Relaxed point defects in OsV4 (P42/m)

Each is one defect in a periodic cell, named by the atoms that it adds and removes. Nearby atoms may have rearranged, and its site needn't be the most stable one. Unless it was free, the lattice is the bulk crystal's, which may come from another functional.

One V vacancy (Os16V63), relaxed in r2SCAN:
79
Lattice="0 0 9.5066 10.6405 0 0 0 10.6405 0" pbc="T T T"
Os 1.061 2.142 0.009
V 3.733 2.131 0.002
V 4.802 4.269 0.003
Os 7.465 4.263 0.009
Os 3.176 6.377 0.009
V 5.838 6.371 0.003
V 6.908 8.509 0.002
Os 9.58 8.498 0.009
V 0 0 1.184
V 6.384 2.121 1.18
V 2.161 4.241 1.216
V 8.48 6.399 1.216
V 4.257 8.519 1.18
V 4.242 0.539 2.377
Os 8.511 1.068 2.377
V 2.087 1.599 2.377
V 10.615 2.633 2.377
Os 4.253 3.186 2.377
V 8.505 3.686 2.377
V 6.387 4.776 2.377
V 4.253 5.864 2.377
V 2.135 6.955 2.377
Os 6.388 7.454 2.377
V 0.025 8.008 2.377
V 8.553 9.042 2.377
Os 2.129 9.573 2.377
V 6.398 10.102 2.377
V 2.161 4.241 3.537
V 8.48 6.399 3.537
V 0 0 3.569
V 6.384 2.121 3.574
V 4.257 8.519 3.574
Os 1.061 2.142 4.744
Os 7.465 4.263 4.745
Os 3.176 6.377 4.745
Os 9.58 8.498 4.744
V 5.32 0 4.757
V 7.99 0.01 4.756
V 3.733 2.131 4.751
V 9.054 2.14 4.767
V 4.802 4.269 4.75
V 10.113 4.262 4.795
V 0.527 6.378 4.795
V 5.838 6.371 4.75
V 1.587 8.5 4.767
V 6.908 8.509 4.751
V 2.65 10.63 4.756
V 0 0 5.941
V 6.384 2.13 5.947
V 2.134 4.255 5.917
V 8.506 6.385 5.917
V 4.257 8.51 5.947
V 4.232 0.541 7.13
Os 8.515 1.069 7.13
V 2.12 1.605 7.13
V 0.022 2.657 7.13
Os 4.257 3.19 7.13
V 8.508 3.744 7.13
V 6.374 4.801 7.13
V 0 5.32 7.13
V 4.267 5.84 7.13
V 2.133 6.896 7.13
Os 6.383 7.451 7.13
V 10.618 7.984 7.13
V 8.521 9.036 7.13
Os 2.126 9.571 7.13
V 6.408 10.1 7.13
V 0 0 8.319
V 6.384 2.13 8.313
V 2.134 4.255 8.343
V 8.506 6.385 8.343
V 4.257 8.51 8.313
V 5.32 0 9.503
V 7.99 0.01 9.504
V 9.054 2.14 9.493
V 10.113 4.262 9.465
V 0.527 6.378 9.465
V 1.587 8.5 9.493
V 2.65 10.63 9.504

One Os vacancy (Os15V64), relaxed in r2SCAN:
79
Lattice="0 0 9.5066 10.6405 0 0 0 10.6405 0" pbc="T T T"
V 7.995 0.013 0
Os 1.061 2.137 0
V 3.742 2.147 0
V 9.033 2.121 0
V 10.098 4.249 0
V 4.826 4.273 0
Os 7.445 4.259 0
V 5.871 6.346 0
V 0.557 6.427 0
V 6.911 8.486 0
Os 9.58 8.507 0
V 1.55 8.555 0
V 2.638 10.627 0
V 5.32 10.632 0
V 10.635 0.005 1.194
V 6.377 2.127 1.19
V 2.1 4.242 1.179
V 8.522 6.381 1.194
V 4.27 8.543 1.16
V 4.233 0.548 2.372
Os 8.508 1.065 2.377
V 2.114 1.592 2.375
V 0.005 2.655 2.374
Os 4.248 3.203 2.369
V 8.5 3.733 2.378
V 6.367 4.804 2.387
V 0.016 5.325 2.362
V 4.275 5.841 2.421
V 2.146 6.884 2.39
Os 6.375 7.447 2.368
V 10.638 7.988 2.384
V 8.524 9.037 2.379
Os 2.133 9.562 2.368
V 6.408 10.1 2.375
V 4.267 8.525 3.542
V 6.375 2.124 3.564
V 2.123 4.247 3.551
V 8.515 6.386 3.568
V 0.005 10.638 3.568
V 7.987 0.012 4.753
Os 1.063 2.128 4.753
V 3.731 2.139 4.753
V 9.043 2.118 4.753
V 10.102 4.229 4.753
V 4.797 4.267 4.753
Os 7.454 4.257 4.753
V 0.542 6.392 4.753
Os 3.189 6.383 4.753
V 5.839 6.377 4.753
V 1.606 8.515 4.753
V 6.902 8.506 4.753
Os 9.58 8.51 4.753
V 2.654 10.622 4.753
V 5.317 10.638 4.753
V 6.375 2.124 5.943
V 8.515 6.386 5.939
V 0.005 10.638 5.939
V 2.123 4.247 5.955
V 4.267 8.525 5.964
V 4.233 0.548 7.134
Os 8.508 1.065 7.13
V 2.114 1.592 7.132
V 0.005 2.655 7.133
Os 4.248 3.203 7.138
V 8.5 3.733 7.129
V 6.367 4.804 7.12
V 0.016 5.325 7.144
V 4.275 5.841 7.086
V 2.146 6.884 7.117
Os 6.375 7.447 7.138
V 10.638 7.988 7.123
V 8.524 9.037 7.127
Os 2.133 9.562 7.139
V 6.408 10.1 7.132
V 10.635 0.005 8.313
V 6.377 2.127 8.317
V 2.1 4.242 8.327
V 8.522 6.381 8.312
V 4.27 8.543 8.347
